Relaxed surfaces of CoSn2 (C2/m)

Miller indices refer to the conventional cell with roughly a = 11.0 Å, b = 8.7 Å, c = 9.3 Å, beta = 119.7°. A slab's termination, or an adsorbate's site, needn't be the most stable one. Unless it was free, the lattice is the bulk crystal's, which may come from another functional.

A (112) slab (24 Co and 48 Sn atoms, net moment 9.3 μB), relaxed in r2SCAN:
72
Lattice="7.0376 0 0 0.0364 18.4642 0 0 0 25.0001" pbc="T T F"
Sn 3.47 4.716 7.388
Sn 3.484 10.872 7.387
Sn 3.496 17.025 7.383
Sn 6.998 4.545 7.459
Sn 7.011 10.699 7.465
Sn 7.022 16.854 7.462
Co 5.156 3.185 8.208
Co 1.67 6.069 8.227
Co 5.167 9.339 8.21
Co 1.684 12.224 8.229
Co 5.18 15.494 8.209
Co 1.696 18.378 8.226
Sn 6.732 1.379 8.696
Sn 6.74 7.53 8.698
Sn 6.754 13.687 8.697
Sn 3.228 1.723 8.752
Sn 3.236 7.88 8.752
Sn 3.25 14.035 8.753
Sn 5.512 4.426 10.297
Sn 2.052 4.773 10.272
Sn 5.522 10.581 10.299
Sn 2.065 10.928 10.274
Sn 5.535 16.737 10.297
Sn 2.077 17.083 10.272
Co 0.095 0.018 10.823
Co 0.106 6.171 10.824
Co 0.118 12.326 10.823
Co 3.595 3.016 11.053
Co 3.606 9.17 11.056
Co 3.619 15.326 11.055
Sn 1.533 1.777 11.771
Sn 1.545 7.93 11.771
Sn 1.556 14.087 11.769
Sn 5.144 1.187 11.875
Sn 5.156 7.34 11.876
Sn 5.169 13.495 11.875
Sn 0.252 4.972 13.125
Sn 0.264 11.128 13.125
Sn 0.276 17.283 13.124
Sn 3.863 4.382 13.23
Sn 3.876 10.537 13.231
Sn 3.888 16.693 13.23
Co 1.801 3.143 13.947
Co 1.813 9.297 13.946
Co 1.826 15.453 13.944
Co 5.301 6.141 14.177
Co 5.314 12.297 14.177
Co 5.326 18.452 14.176
Sn 3.344 1.386 14.728
Sn 6.922 1.733 14.703
Sn 3.355 7.54 14.728
Sn 6.934 7.886 14.703
Sn 3.367 13.695 14.726
Sn 6.947 14.042 14.701
Sn 2.168 4.436 16.248
Sn 2.182 10.589 16.247
Sn 2.196 16.743 16.248
Sn 5.702 4.781 16.304
Sn 5.716 10.937 16.303
Sn 5.73 17.093 16.302
Co 3.726 0.09 16.773
Co 0.24 2.974 16.792
Co 3.736 6.245 16.774
Co 0.253 9.129 16.791
Co 3.748 12.399 16.771
Co 0.265 15.284 16.79
Sn 5.436 1.614 17.541
Sn 5.448 7.769 17.538
Sn 5.459 13.925 17.535
Sn 1.926 1.443 17.612
Sn 1.936 7.598 17.617
Sn 1.948 13.752 17.614

A (010) slab (18 Co and 36 Sn atoms, net moment 10.8 μB), relaxed in r2SCAN:
54
Lattice="9.3372 0 0 -3.7334 9.5268 0 0 0 26.7711" pbc="T T F"
Sn 4.49 1.545 6.993
Sn 1.114 7.982 6.993
Sn 2.802 4.763 7.572
Sn 1.16 2.235 8.896
Co 3.56 2.872 8.947
Sn 5.767 4.048 8.915
Sn -0.163 5.478 8.915
Co 2.044 6.655 8.947
Sn 4.443 7.292 8.896
Sn 6.989 0.903 8.965
Sn -1.385 8.624 8.965
Co 0 0 9.085
Co 4.669 0 9.062
Co -1.187 3.168 9.054
Co 6.791 6.359 9.054
Sn 2.802 4.763 10.678
Sn 4.07 1.547 10.942
Sn 1.534 7.98 10.942
Sn 0 0 11.52
Sn -1.244 3.177 11.495
Sn -2.489 6.35 11.495
Sn 6.294 0.64 13.386
Co 8.651 1.574 13.386
Co 3.976 1.735 13.386
Sn 1.626 2.518 13.386
Sn 5.165 3.899 13.386
Co -1.867 4.763 13.386
Co 2.802 4.763 13.386
Sn 0.438 5.628 13.386
Sn 3.978 7.009 13.386
Co 1.628 7.792 13.386
Co -3.047 7.953 13.386
Sn -0.69 8.887 13.386
Sn 0 0 15.251
Sn -1.244 3.177 15.276
Sn -2.489 6.35 15.276
Sn 4.07 1.547 15.829
Sn 1.534 7.98 15.829
Sn 2.802 4.763 16.094
Co 0 0 17.686
Co 4.669 0 17.709
Co -1.187 3.168 17.717
Co 6.791 6.359 17.717
Sn 6.989 0.903 17.806
Co 3.56 2.872 17.824
Co 2.044 6.655 17.824
Sn -1.385 8.624 17.806
Sn 1.16 2.235 17.875
Sn 5.767 4.048 17.856
Sn -0.163 5.478 17.856
Sn 4.443 7.292 17.875
Sn 2.802 4.763 19.199
Sn 4.49 1.545 19.779
Sn 1.114 7.982 19.779

A (10-1) slab (18 Co and 36 Sn atoms, net moment 11.2 μB), relaxed in r2SCAN:
54
Lattice="8.7147 0 0 0 10.2322 0 0 0 26.7772" pbc="T T F"
Sn 0 1.511 7.011
Sn 0 8.66 6.999
Sn 0 5.13 7.572
Sn 2.486 3.377 8.942
Sn 6.229 3.377 8.942
Sn 2.486 6.843 8.936
Sn 6.229 6.843 8.936
Sn 2.486 0.004 8.996
Sn 6.228 0.004 8.996
Co 0 3.101 8.965
Co 4.357 5.106 9.043
Co 0 7.137 9.02
Co 4.357 8.535 9.066
Co 0 10.195 9.064
Co 4.357 1.702 9.177
Sn 0 5.122 10.67
Sn 0 1.63 10.925
Sn 0 8.584 11.003
Sn 4.357 5.162 11.472
Sn 4.357 8.501 11.499
Sn 4.357 1.679 11.648
Sn 1.891 3.417 13.314
Sn 6.823 3.417 13.314
Co 0 5.11 13.259
Co 0 1.703 13.389
Co 4.357 3.553 13.366
Sn 1.873 6.82 13.389
Co 4.357 6.82 13.389
Sn 6.841 6.82 13.389
Co 4.357 10.086 13.411
Co 0 8.529 13.519
Sn 1.891 10.222 13.463
Sn 6.823 10.222 13.463
Sn 4.357 1.728 15.129
Sn 4.357 5.138 15.279
Sn 4.357 8.477 15.305
Sn 0 5.055 15.774
Sn 0 1.777 15.853
Sn 0 8.517 16.107
Co 4.357 1.705 17.6
Co 0 3.444 17.713
Co 4.357 5.104 17.711
Co 4.357 8.533 17.734
Sn 2.486 0.03 17.835
Sn 6.229 0.03 17.835
Co 0 0.306 17.812
Sn 2.486 3.403 17.781
Sn 6.228 3.403 17.781
Co 0 6.502 17.758
Sn 2.486 6.796 17.841
Sn 6.229 6.796 17.841
Sn 0 8.509 19.205
Sn 0 1.896 19.767
Sn 0 4.979 19.778

A (110) slab (12 Co and 24 Sn atoms, net moment 10 μB), relaxed in r2SCAN:
36
Lattice="7.0376 0 0 3.3201 8.5653 0 0 0 26.2767" pbc="T T F"
Sn 8.445 4.401 7.293
Sn 4.411 5.137 7.638
Co 1.585 1.965 7.949
Co 6.745 6.118 7.929
Sn 8.727 7.591 8.06
Sn 5.386 8.14 8.274
Sn 6.576 2.429 9.285
Sn 3.256 2.655 9.602
Co 7.018 0.009 9.767
Co 5.139 4.275 9.986
Sn 7.142 5.771 10.322
Sn 3.674 6.187 10.553
Sn 5.06 0.366 11.392
Sn 1.509 0.669 11.687
Co 8.739 6.544 12.026
Co 3.5 2.205 12.113
Sn 5.513 3.707 12.413
Sn 1.944 4.109 12.69
Sn 6.772 6.798 13.587
Sn 3.202 7.201 13.864
Co 1.896 0.137 14.163
Co 7.014 4.363 14.251
Sn 3.886 1.673 14.59
Sn 7.374 1.976 14.885
Sn 5.042 4.72 15.724
Sn 8.611 5.136 15.954
Co 3.577 6.632 16.291
Co 5.416 2.333 16.509
Sn 5.459 8.252 16.675
Sn 9.177 8.478 16.992
Sn 3.33 2.767 18.003
Sn 7.026 3.317 18.217
Co 3.811 0.377 18.327
Co 1.971 4.789 18.348
Sn 4.305 5.77 18.639
Sn 7.308 6.506 18.984
